Relaxed structures from a DFT study of C on Si's site near the interface of SiO2 on the polar faces of 4H-SiC

They can include metastable forms and reference structures, such as a clean host or a free molecule. Learned potentials proposed many of the starting structures, and made any amorphous part.

A periodic cell (C92H8O63Si119, charge -1, net moment 1 μB), relaxed in HSE06:
282
Lattice="11.0972 0 0 -0.4268 11.089 0 -0.8096 0.6209 25.9901" pbc="T T T"
C 4.057 4.634 0.504
C 3.165 7.625 0.63
C 7.963 1.048 0.735
C 4.933 1.635 0.651
C 0.967 5.299 0.726
C 6.153 6.863 0.703
C 8.27 9.032 0.704
C 10.849 0.113 0.774
C 1.885 2.381 0.766
C 10.013 3.052 0.797
C 7.031 3.89 0.78
C 9.182 6.067 0.808
C 0.179 8.289 0.807
C 5.304 9.819 0.781
C 2.315 10.561 0.765
Si 3.626 2.898 1.239
Si 2.748 5.851 1.175
Si 5.734 5.128 1.295
Si 4.874 8.087 1.333
Si 1.891 8.818 1.348
Si 7.032 10.329 1.276
Si 1.458 0.662 1.39
Si 6.596 2.176 1.357
Si 0.605 3.579 1.395
Si 8.735 4.32 1.397
Si -0.228 6.584 1.441
Si 7.852 7.321 1.351
Si 9.979 9.499 1.383
Si 4.033 11.045 1.365
Si 9.631 1.365 1.507
C 2.748 5.841 3.12
C 6.594 2.152 3.237
C 3.62 2.898 3.161
C 5.727 5.11 3.19
C 7.876 7.318 3.228
C 4.876 8.073 3.209
C 1.902 8.805 3.229
C 7.034 10.315 3.188
C 4.035 11.038 3.238
C 1.467 0.668 3.263
C 9.601 1.388 3.337
C 0.618 3.608 3.267
C 8.735 4.357 3.265
C -0.223 6.571 3.289
C 9.998 9.521 3.259
Si 5.309 3.386 3.844
Si 2.341 4.124 3.824
Si 4.446 6.339 3.816
Si 6.593 8.573 3.828
Si 6.171 0.43 3.863
Si 3.184 1.179 3.859
Si 0.21 1.895 3.928
Si 8.297 2.633 3.896
Si 10.444 4.844 3.897
Si 7.436 5.595 3.853
Si 1.496 7.071 3.852
Si 9.581 7.804 3.889
Si 3.604 9.309 3.858
Si 0.617 10.026 3.883
Si 8.725 10.75 3.903
C 6.171 0.417 5.75
C 5.313 3.379 5.738
C 2.344 4.122 5.728
C 7.441 5.597 5.738
C 4.452 6.34 5.707
C 1.493 7.072 5.741
C 6.593 8.568 5.715
C 3.606 9.306 5.74
C 3.185 1.173 5.755
C 0.201 1.897 5.797
C 8.296 2.632 5.77
C 10.443 4.849 5.769
C 9.586 7.808 5.765
C 0.621 10.03 5.769
C 8.726 10.754 5.777
Si 4.885 8.067 6.338
Si 1.483 0.667 6.406
Si 9.578 1.395 6.392
Si 6.585 2.138 6.382
Si 3.614 2.891 6.39
Si 0.641 3.63 6.385
Si 8.726 4.363 6.376
Si 5.727 5.112 6.354
Si 2.765 5.842 6.377
Si -0.217 6.579 6.374
Si 7.863 7.331 6.356
Si 1.91 8.799 6.383
Si 10.012 9.53 6.403
Si 7.016 10.275 6.394
Si 4.037 11.023 6.387
C 8.728 4.364 8.247
C 5.723 5.115 8.227
C -0.213 6.585 8.245
C 7.86 7.339 8.222
C 4.889 8.064 8.202
C 1.483 0.67 8.289
C 9.575 1.392 8.259
C 6.582 2.13 8.26
C 3.618 2.882 8.283
C 0.646 3.632 8.258
C 2.764 5.84 8.265
C 1.913 8.799 8.263
C 10.016 9.534 8.283
C 7.016 10.277 8.276
C 4.037 11.016 8.274
Si 6.985 3.869 8.838
Si 9.153 6.126 8.829
Si 7.868 0.911 8.921
Si 4.886 1.639 8.943
Si 1.913 2.402 8.926
Si 10.038 3.111 8.852
Si 4.037 4.608 8.917
Si 1.06 5.355 8.912
Si 6.152 6.846 8.864
Si 3.211 7.571 8.888
Si 0.213 8.301 8.903
Si 8.297 9.046 8.907
Si 5.307 9.761 8.903
Si 2.338 10.52 8.916
Si -0.662 11.268 8.91
C 10.047 3.104 10.707
C 6.961 3.892 10.686
C 9.12 6.149 10.674
C 7.848 0.896 10.824
C 1.91 2.411 10.823
C 4.041 4.595 10.818
C 1.077 5.377 10.812
C 6.015 6.979 10.767
C 3.404 7.622 10.792
C 0.249 8.292 10.787
C 8.311 9.049 10.796
C 5.263 9.562 10.812
C 2.333 10.524 10.799
C -0.664 11.278 10.792
C 4.891 1.599 10.863
C 4.897 8.05 11.034
Si 8.719 4.373 11.092
Si 1.479 0.675 11.406
Si 6.597 2.172 11.447
Si 5.736 5.167 11.405
Si -0.262 6.575 11.394
Si 7.808 7.34 11.411
Si 1.987 8.79 11.43
Si 10.038 9.539 11.391
Si 9.576 1.418 11.451
Si 3.611 2.881 11.498
Si 0.617 3.639 11.454
Si 2.83 5.887 11.457
Si 6.981 10.213 11.461
Si 4.038 10.911 11.497
C 8.739 4.349 12.812
C 10.026 9.56 13.248
C 1.482 0.679 13.258
C 5.813 5.108 13.288
C -0.28 6.537 13.287
C 7.888 7.285 13.309
C 1.907 8.795 13.301
C 9.588 1.458 13.417
C 6.624 2.183 13.366
C 3.589 2.921 13.449
C 0.573 3.634 13.401
C 2.804 5.873 13.35
C 7.021 10.273 13.351
C 4.023 10.971 13.413
Si 10.198 4.8 13.834
Si 7.636 5.451 13.792
Si 9.598 7.819 13.837
C 4.93 8.079 13.758
Si 8.357 2.887 13.861
Si 5.354 3.422 13.947
Si 1.437 7.073 13.884
Si 0.631 10.038 13.87
Si 8.736 10.776 13.918
Si 6.17 0.429 13.961
Si 3.173 1.143 13.951
Si 0.232 1.877 13.984
Si 2.263 4.212 14.023
Si 4.568 6.354 13.987
Si 6.627 8.526 14.054
Si 3.584 9.196 14.119
C 8.727 4.407 15.124
H 1.274 7.116 15.334
O 9.617 7.965 15.469
O 0.643 10.222 15.513
O 6.066 0.482 15.582
O 2.951 1.034 15.583
O 0.433 1.662 15.649
O 5.521 3.545 15.59
O 2.01 4.475 15.648
O 4.713 6.02 15.608
O 8.803 10.542 15.553
O 7.094 8.588 15.667
O 3.155 9.041 15.743
Si 8.585 9.032 16.136
Si 1.532 0.535 16.202
H 8.716 4.443 16.21
Si 5.161 4.799 16.542
Si 6.207 0.792 17.14
H 10.393 1.759 17.06
Si 2.412 5.103 17.092
O 2.457 6.716 17.124
Si 3.023 8.245 17.144
O 7.449 1.803 17.335
O 3.858 4.464 17.448
O 4.888 1.527 17.75
O 6.254 5.175 17.671
O 8.865 8.978 17.708
O 4.504 8.217 17.79
O 1.241 11.454 17.805
O 10.025 1.57 17.934
O 6.034 10.454 17.873
O 2.014 9.015 18.161
O 1.491 4.56 18.316
Si 8.617 2.174 18.381
O 8.726 3.794 18.529
Si 5.567 9.09 18.609
O 8.947 6.5 18.719
Si 8.409 8.02 18.918
O 6.798 8.11 18.972
Si 1.46 10.305 18.952
Si 4.531 2.225 19.168
O 2.961 2.574 19.322
Si 5.858 5.026 19.266
O 5.431 3.495 19.526
Si 8.685 5.095 19.49
Si 1.864 3.701 19.647
H 4.83 5.967 19.702
O 0.046 10.073 19.691
O 8.193 1.469 19.777
O 4.879 9.54 19.993
O 7.209 5.241 20.136
O 0.502 3.016 20.198
O 2.51 10.644 20.166
O 4.961 1.14 20.276
O 9.027 8.614 20.278
O 9.77 4.878 20.663
Si 4.061 10.745 20.661
Si 10.071 9.708 20.834
O 2.415 4.66 20.867
Si 8.665 1.182 21.284
Si -0.533 3.617 21.297
O 9.23 10.99 21.349
O 9.522 2.482 21.748
O 1.051 6.706 21.764
O -0.254 9.02 22.083
O 7.334 0.957 22.201
Si 1.648 5.251 22.168
O 4.518 10.671 22.218
O 0.404 4.23 22.492
Si 0.19 7.639 22.764
Si 5.616 11.53 23.056
O 9.971 6.792 23.221
O 2.534 5.498 23.502
O 5.214 1.565 23.838
O 1.143 7.923 24.048
O 8.831 4.46 24.122
O 4.116 3.701 24.234
O 9.758 2.033 24.337
O 5.071 5.997 24.316
O 3.929 8.187 24.279
O 6.67 8.253 24.295
O 2.377 10.12 24.346
O 6.168 10.659 24.289
O -0.003 11.251 24.348
O 2.622 1.586 24.38
O 8.71 10.379 24.355
Si 9.59 5.875 24.487
Si 3.676 5.176 24.608
Si 4.076 2.206 24.758
Si 5.313 7.518 24.829
Si 2.435 8.566 24.774
Si 7.31 9.679 24.842
Si 1.496 11.325 24.916
Si 9.63 11.63 24.905
Si 8.796 3.122 25.066
O -0.1 5.667 25.306
O 7.445 2.147 25.35
O 8.55 6.76 25.366
H 0.992 3.011 25.663
H 6.254 4.497 25.676
H -0.652 8.865 25.703
H 4.466 10.453 25.679

A periodic cell (C92H8O63Si119, charge +2), relaxed in HSE06:
282
Lattice="11.0972 0 0 -0.4268 11.089 0 -0.8096 0.6209 25.9901" pbc="T T T"
C 4.054 4.636 0.507
C 3.166 7.628 0.632
C 7.962 1.049 0.734
C 4.93 1.636 0.654
C 0.962 5.297 0.72
C 6.156 6.864 0.707
C 8.273 9.033 0.709
C 10.849 0.115 0.776
C 1.883 2.384 0.77
C 10.009 3.05 0.799
C 7.027 3.89 0.784
C 9.187 6.063 0.802
C 0.181 8.292 0.811
C 5.302 9.82 0.785
C 2.315 10.564 0.766
Si 3.624 2.902 1.236
Si 2.749 5.859 1.17
Si 5.73 5.132 1.292
Si 4.872 8.09 1.329
Si 1.893 8.825 1.344
Si 7.029 10.332 1.269
Si 1.455 0.664 1.387
Si 6.589 2.177 1.355
Si 0.598 3.578 1.394
Si 8.731 4.318 1.395
Si -0.229 6.595 1.446
Si 7.848 7.33 1.351
Si 9.976 9.505 1.383
Si 4.03 11.049 1.362
Si 9.629 1.366 1.506
C 2.744 5.842 3.125
C 6.592 2.151 3.243
C 3.618 2.899 3.168
C 5.725 5.11 3.196
C 7.877 7.317 3.235
C 4.876 8.072 3.217
C 1.901 8.806 3.235
C 7.033 10.315 3.192
C 4.034 11.038 3.244
C 1.467 0.668 3.269
C 9.599 1.388 3.342
C 0.616 3.609 3.272
C 8.732 4.357 3.268
C -0.224 6.571 3.296
C 9.997 9.521 3.268
Si 5.306 3.387 3.842
Si 2.339 4.126 3.821
Si 4.443 6.339 3.81
Si 1.496 7.074 3.849
Si 6.591 8.576 3.821
Si 6.168 0.43 3.859
Si 3.183 1.18 3.855
Si 0.207 1.896 3.925
Si 8.295 2.633 3.892
Si 10.441 4.843 3.895
Si 7.433 5.594 3.851
Si 9.578 7.807 3.89
Si 3.601 9.312 3.852
Si 0.616 10.028 3.88
Si 8.722 10.752 3.901
C 5.311 3.38 5.747
C 2.341 4.123 5.738
C 7.438 5.596 5.747
C 4.448 6.338 5.716
C 1.49 7.072 5.749
C 6.592 8.566 5.725
C 3.602 9.305 5.749
C 6.169 0.417 5.757
C 3.184 1.171 5.763
C 0.198 1.897 5.801
C 8.294 2.633 5.775
C 10.439 4.849 5.774
C 9.581 7.806 5.777
C 0.62 10.028 5.779
C 8.722 10.754 5.787
Si 5.726 5.111 6.347
Si 4.882 8.066 6.313
Si 1.479 0.669 6.4
Si 9.576 1.397 6.387
Si 6.585 2.139 6.377
Si 3.611 2.89 6.384
Si 0.636 3.628 6.381
Si 8.725 4.361 6.371
Si 2.759 5.842 6.37
Si -0.221 6.576 6.371
Si 7.86 7.327 6.351
Si 1.906 8.796 6.376
Si 10.01 9.53 6.399
Si 7.012 10.277 6.386
Si 4.036 11.025 6.377
C 5.72 5.117 8.246
C 7.854 7.337 8.242
C 4.886 8.063 8.205
C 1.478 0.671 8.291
C 9.571 1.392 8.263
C 6.579 2.13 8.264
C 3.614 2.879 8.286
C 0.643 3.632 8.262
C 8.726 4.362 8.252
C 2.76 5.843 8.284
C -0.218 6.584 8.251
C 1.913 8.796 8.281
C 10.015 9.535 8.286
C 7.01 10.275 8.295
C 4.037 11.012 8.291
Si 10.035 3.11 8.85
Si 6.99 3.864 8.835
Si 9.154 6.117 8.827
Si 6.147 6.845 8.829
Si 7.868 0.92 8.918
Si 4.886 1.645 8.939
Si 1.907 2.402 8.922
Si 4.03 4.597 8.911
Si 1.048 5.351 8.909
Si 3.207 7.57 8.853
Si 0.204 8.298 8.9
Si 8.305 9.049 8.901
Si 5.303 9.76 8.864
Si 2.327 10.527 8.91
Si -0.666 11.27 8.906
C 10.04 3.104 10.712
C 6.957 3.89 10.687
C 9.115 6.148 10.678
C 7.841 0.896 10.828
C 1.903 2.414 10.826
C 4.032 4.581 10.814
C 1.071 5.379 10.817
C 5.986 7.003 10.814
C 3.436 7.631 10.836
C 0.248 8.29 10.79
C 8.321 9.052 10.794
C 2.32 10.534 10.795
C -0.671 11.281 10.795
C 4.888 1.597 10.867
C 5.253 9.527 10.858
C 4.894 8.051 10.993
Si 8.716 4.37 11.096
Si 1.463 0.686 11.406
Si 5.719 5.134 11.385
Si 2.82 5.852 11.448
Si -0.266 6.575 11.399
Si 7.834 7.353 11.398
Si 1.964 8.817 11.416
Si 10.046 9.547 11.393
Si 7.011 10.218 11.45
Si 9.573 1.42 11.457
Si 6.593 2.17 11.454
Si 3.598 2.87 11.502
Si 0.607 3.635 11.458
Si 4.006 10.931 11.485
C 8.734 4.346 12.818
C 1.476 0.682 13.256
C 5.813 5.099 13.259
C 2.79 5.866 13.344
C -0.285 6.535 13.293
C 7.887 7.28 13.292
C 1.893 8.796 13.286
C 10.022 9.56 13.254
C 7.015 10.271 13.339
C 9.579 1.457 13.426
C 6.619 2.182 13.375
C 0.561 3.631 13.404
C 4.018 10.978 13.401
C 3.582 2.924 13.455
Si 10.191 4.796 13.848
Si 7.637 5.441 13.803
Si 9.607 7.821 13.848
C 4.921 8.069 13.81
Si 8.354 2.886 13.878
Si 1.424 7.073 13.893
Si 0.617 10.053 13.876
Si 8.742 10.781 13.931
Si 6.169 0.437 13.977
Si 3.155 1.156 13.959
Si 0.226 1.875 13.995
Si 5.348 3.412 13.958
Si 2.24 4.196 14.039
Si 4.534 6.245 13.965
Si 6.729 8.55 14.055
Si 3.503 9.276 14.097
C 8.716 4.412 15.136
H 1.284 7.143 15.341
O 9.585 7.955 15.473
O 0.68 10.211 15.514
O 6.058 0.45 15.585
O 2.957 1.016 15.582
O 0.44 1.656 15.645
O 5.525 3.62 15.579
O 1.991 4.497 15.643
O 4.772 6.117 15.581
O 8.778 10.523 15.556
O 7.067 8.575 15.662
O 3.292 8.958 15.697
Si 1.533 0.538 16.224
H 8.698 4.45 16.222
Si 8.572 9.024 16.169
Si 5.181 4.868 16.553
H 10.41 1.805 17.109
Si 2.39 5.114 17.105
O 2.446 6.73 17.095
Si 6.219 0.764 17.157
Si 3.059 8.23 17.166
O 7.462 1.776 17.316
O 3.861 4.521 17.403
O 4.893 1.493 17.743
O 6.261 5.248 17.673
O 8.841 8.963 17.726
O 4.531 8.188 17.803
O 1.231 11.475 17.816
O 6.054 10.414 17.858
O 10.021 1.551 17.952
O 2.048 9.071 18.093
O 1.491 4.563 18.322
Si 8.61 2.163 18.391
O 8.714 3.785 18.504
Si 5.583 9.075 18.642
O 8.957 6.484 18.709
Si 8.415 7.993 18.951
O 6.804 8.088 19.004
Si 1.466 10.315 18.959
Si 4.547 2.218 19.158
O 2.983 2.593 19.286
Si 5.879 5.034 19.28
O 5.466 3.489 19.452
Si 8.703 5.077 19.486
Si 1.875 3.696 19.658
H 4.835 5.949 19.732
O 0.055 10.038 19.671
O 8.171 1.464 19.78
O 4.873 9.545 19.996
O 7.231 5.233 20.141
O 0.525 2.992 20.2
O 2.514 10.646 20.163
O 4.965 1.146 20.278
O 9.047 8.59 20.294
O 9.797 4.853 20.642
Si 4.062 10.753 20.673
Si 10.084 9.699 20.836
O 2.426 4.66 20.867
Si 8.666 1.172 21.284
Si -0.516 3.596 21.297
O 9.236 10.983 21.326
O 9.53 2.469 21.743
O 1.055 6.703 21.762
O -0.233 9.028 22.087
O 7.343 0.943 22.21
Si 1.65 5.249 22.168
O 4.517 10.675 22.225
O 0.412 4.222 22.492
Si 0.198 7.641 22.761
Si 5.621 11.528 23.063
O 9.973 6.797 23.218
O 2.533 5.499 23.506
O 5.22 1.563 23.847
O 8.824 4.466 24.128
O 1.145 7.918 24.054
O 4.125 3.704 24.241
O 9.752 2.034 24.339
O 5.076 5.997 24.325
O 3.936 8.192 24.285
O 6.682 8.245 24.304
O 2.382 10.123 24.349
O 6.164 10.655 24.302
O 2.62 1.593 24.384
O 8.713 10.376 24.359
O -0.003 11.252 24.35
Si 9.587 5.88 24.475
Si 3.678 5.178 24.601
Si 4.077 2.206 24.752
Si 5.317 7.519 24.824
Si 2.438 8.568 24.765
Si 7.313 9.677 24.838
Si 1.497 11.329 24.909
Si 9.63 11.63 24.898
Si 8.791 3.123 25.06
O -0.109 5.681 25.314
O 7.44 2.147 25.357
O 8.559 6.768 25.375
H 0.989 3.014 25.666
H 6.248 4.496 25.68
H -0.652 8.867 25.707
H 4.462 10.454 25.682

A periodic cell (C92H8O63Si119, charge -2), relaxed in HSE06:
282
Lattice="11.0972 0 0 -0.4268 11.089 0 -0.8096 0.6209 25.9901" pbc="T T T"
C 4.058 4.635 0.5
C 4.933 1.635 0.646
C 3.165 7.625 0.625
C 7.963 1.048 0.73
C 0.968 5.298 0.721
C 6.154 6.862 0.697
C 8.27 9.031 0.701
C 10.849 0.113 0.771
C 1.885 2.381 0.763
C 10.013 3.052 0.791
C 7.032 3.889 0.776
C 9.182 6.066 0.805
C 0.179 8.289 0.801
C 5.304 9.818 0.774
C 2.316 10.561 0.762
Si 3.626 2.898 1.239
Si 2.748 5.852 1.175
Si 5.736 5.128 1.296
Si 4.874 8.087 1.329
Si 1.891 8.817 1.348
Si 7.031 10.329 1.276
Si 1.458 0.662 1.39
Si 6.597 2.175 1.356
Si 0.605 3.579 1.394
Si 8.735 4.319 1.398
Si -0.227 6.583 1.439
Si 7.852 7.319 1.351
Si 9.979 9.498 1.382
Si 4.035 11.044 1.365
Si 9.631 1.366 1.505
C 2.747 5.84 3.114
C 6.595 2.151 3.233
C 3.621 2.898 3.155
C 5.728 5.109 3.185
C 7.876 7.317 3.223
C 4.877 8.072 3.201
C 1.902 8.803 3.225
C 7.034 10.315 3.183
C 4.035 11.038 3.234
C 1.467 0.668 3.26
C 9.601 1.388 3.331
C 0.617 3.608 3.261
C 8.735 4.355 3.262
C -0.223 6.569 3.284
C 9.997 9.52 3.253
Si 5.309 3.385 3.844
Si 2.341 4.122 3.824
Si 4.447 6.338 3.815
Si 6.593 8.572 3.828
Si 6.171 0.429 3.864
Si 3.184 1.179 3.86
Si 0.21 1.894 3.929
Si 8.297 2.632 3.896
Si 10.444 4.843 3.897
Si 7.436 5.594 3.854
Si 1.496 7.07 3.852
Si 9.581 7.803 3.889
Si 3.605 9.307 3.859
Si 0.616 10.025 3.883
Si 8.726 10.749 3.903
C 6.171 0.414 5.747
C 3.184 1.173 5.748
C 5.313 3.375 5.731
C 2.342 4.119 5.721
C 7.441 5.596 5.736
C 4.453 6.339 5.699
C 1.495 7.07 5.738
C 6.592 8.565 5.709
C 3.608 9.302 5.733
C 0.2 1.895 5.795
C 8.296 2.631 5.768
C 10.443 4.848 5.767
C 9.588 7.806 5.758
C 0.618 10.029 5.763
C 8.727 10.755 5.771
Si 4.886 8.064 6.341
Si 1.485 0.664 6.408
Si 9.578 1.393 6.393
Si 6.584 2.135 6.382
Si 3.614 2.891 6.39
Si 0.642 3.628 6.385
Si 8.725 4.363 6.377
Si 5.721 5.111 6.354
Si 2.771 5.838 6.377
Si -0.215 6.58 6.374
Si 7.863 7.334 6.357
Si 1.914 8.802 6.384
Si 10.011 9.529 6.404
Si 7.018 10.269 6.394
Si 4.032 11.018 6.388
C 8.728 4.364 8.246
C 5.719 5.113 8.221
C -0.213 6.585 8.244
C 7.862 7.343 8.217
C 4.889 8.063 8.203
C 1.481 0.671 8.29
C 9.572 1.391 8.259
C 6.581 2.129 8.259
C 3.619 2.879 8.283
C 0.647 3.633 8.257
C 2.767 5.836 8.258
C 1.916 8.803 8.256
C 10.018 9.533 8.283
C 7.019 10.272 8.271
C 4.033 11.012 8.268
Si 6.981 3.872 8.839
Si 9.15 6.129 8.83
Si 7.862 0.905 8.923
Si 4.886 1.631 8.945
Si 1.913 2.402 8.925
Si 10.037 3.111 8.851
Si 4.038 4.608 8.914
Si 1.065 5.359 8.912
Si 6.154 6.843 8.869
Si 3.208 7.569 8.894
Si 0.22 8.302 8.905
Si 8.296 9.045 8.905
Si 5.307 9.762 8.914
Si 2.34 10.518 8.914
Si -0.662 11.267 8.909
C 10.046 3.105 10.708
C 6.959 3.894 10.687
C 9.118 6.152 10.677
C 7.846 0.893 10.826
C 1.911 2.41 10.823
C 4.043 4.6 10.819
C 1.078 5.378 10.812
C 6.005 6.987 10.771
C 3.414 7.624 10.797
C 0.251 8.293 10.788
C 8.306 9.047 10.799
C 5.26 9.55 10.821
C 2.338 10.519 10.801
C -0.663 11.277 10.793
C 4.89 1.597 10.863
C 4.896 8.049 10.989
Si 8.716 4.377 11.091
Si 1.483 0.67 11.405
Si 9.575 1.416 11.449
Si 6.595 2.17 11.444
Si 5.74 5.179 11.41
Si -0.261 6.578 11.392
Si 7.796 7.336 11.417
Si 1.995 8.78 11.435
Si 10.035 9.537 11.389
Si 3.613 2.884 11.494
Si 0.619 3.64 11.452
Si 2.831 5.899 11.46
Si 6.969 10.21 11.47
Si 4.048 10.904 11.502
C 8.739 4.351 12.813
C 10.027 9.561 13.249
C 1.482 0.68 13.26
C 5.81 5.11 13.3
C -0.278 6.538 13.288
C 7.889 7.291 13.323
C 1.911 8.798 13.312
C 9.589 1.459 13.418
C 6.624 2.183 13.367
C 3.589 2.922 13.449
C 0.575 3.635 13.403
C 2.808 5.872 13.358
C 7.026 10.271 13.366
C 4.02 10.972 13.425
Si 10.199 4.801 13.832
Si 7.635 5.454 13.792
Si 9.601 7.82 13.838
Si 8.357 2.888 13.858
Si 5.354 3.421 13.947
Si 1.441 7.073 13.883
C 4.932 8.084 13.851
Si 0.632 10.038 13.869
Si 8.739 10.777 13.919
Si 6.169 0.427 13.959
Si 3.173 1.145 13.951
Si 0.232 1.879 13.981
Si 2.268 4.213 14.021
Si 4.568 6.359 14.006
Si 6.627 8.527 14.083
Si 3.585 9.2 14.142
C 8.729 4.406 15.125
H 1.274 7.109 15.334
O 9.641 7.971 15.474
O 0.634 10.227 15.515
O 6.067 0.489 15.586
O 2.947 1.044 15.588
O 5.52 3.521 15.597
O 4.691 5.987 15.628
O 8.822 10.552 15.561
O 0.429 1.665 15.653
O 2.014 4.467 15.654
O 7.12 8.595 15.695
O 3.12 9.068 15.77
Si 8.613 9.042 16.14
Si 1.53 0.537 16.199
H 8.72 4.441 16.21
Si 5.155 4.77 16.549
H 10.391 1.754 17.047
Si 6.204 0.803 17.138
Si 2.417 5.097 17.092
O 2.462 6.71 17.14
Si 3.013 8.245 17.152
O 7.449 1.811 17.342
O 3.855 4.443 17.468
O 6.252 5.149 17.678
O 8.894 8.987 17.717
O 4.89 1.545 17.755
O 4.499 8.223 17.793
O 1.244 11.447 17.805
O 10.03 1.582 17.929
O 6.025 10.47 17.883
O 2.004 8.997 18.188
O 1.489 4.556 18.318
Si 8.621 2.179 18.38
O 8.728 3.797 18.54
Si 5.566 9.097 18.603
O 8.946 6.506 18.727
Si 8.415 8.03 18.915
O 6.804 8.122 18.961
Si 1.458 10.303 18.955
Si 4.527 2.228 19.177
O 2.954 2.566 19.339
Si 5.853 5.024 19.271
Si 8.681 5.101 19.495
O 5.417 3.5 19.56
Si 1.86 3.701 19.649
H 4.832 5.976 19.7
O 0.044 10.087 19.702
O 8.201 1.469 19.777
O 4.882 9.535 19.997
O 7.205 5.246 20.14
O 0.496 3.021 20.201
O 2.511 10.644 20.17
O 4.962 1.136 20.275
O 9.024 8.62 20.284
O 9.765 4.886 20.671
Si 4.062 10.741 20.66
Si 10.069 9.713 20.839
O 2.412 4.661 20.869
Si 8.664 1.186 21.286
Si -0.537 3.623 21.301
O 9.228 10.995 21.358
O 9.517 2.489 21.75
O 1.048 6.707 21.762
O -0.255 9.02 22.086
O 7.33 0.962 22.197
Si 1.647 5.253 22.17
O 4.518 10.67 22.218
O 0.402 4.233 22.495
Si 0.188 7.639 22.766
Si 5.615 11.532 23.056
O 9.968 6.792 23.219
O 2.534 5.501 23.501
O 5.211 1.568 23.833
O 1.144 7.922 24.045
O 8.834 4.457 24.114
O 4.111 3.701 24.226
O 9.76 2.031 24.334
O 5.071 5.998 24.308
O 3.928 8.185 24.272
O 6.667 8.255 24.288
O 2.374 10.118 24.34
O 6.17 10.661 24.284
O -0.003 11.25 24.344
O 2.622 1.584 24.374
O 8.708 10.38 24.35
Si 9.589 5.873 24.486
Si 3.676 5.176 24.61
Si 4.073 2.207 24.759
Si 5.312 7.518 24.828
Si 2.436 8.565 24.775
Si 7.31 9.68 24.843
Si 1.496 11.324 24.917
Si 9.631 11.629 24.906
Si 8.798 3.121 25.065
O 7.446 2.147 25.342
O -0.1 5.669 25.299
O 8.544 6.754 25.36
H 0.991 3.01 25.659
H 6.257 4.496 25.673
H -0.652 8.865 25.698
H 4.465 10.454 25.672
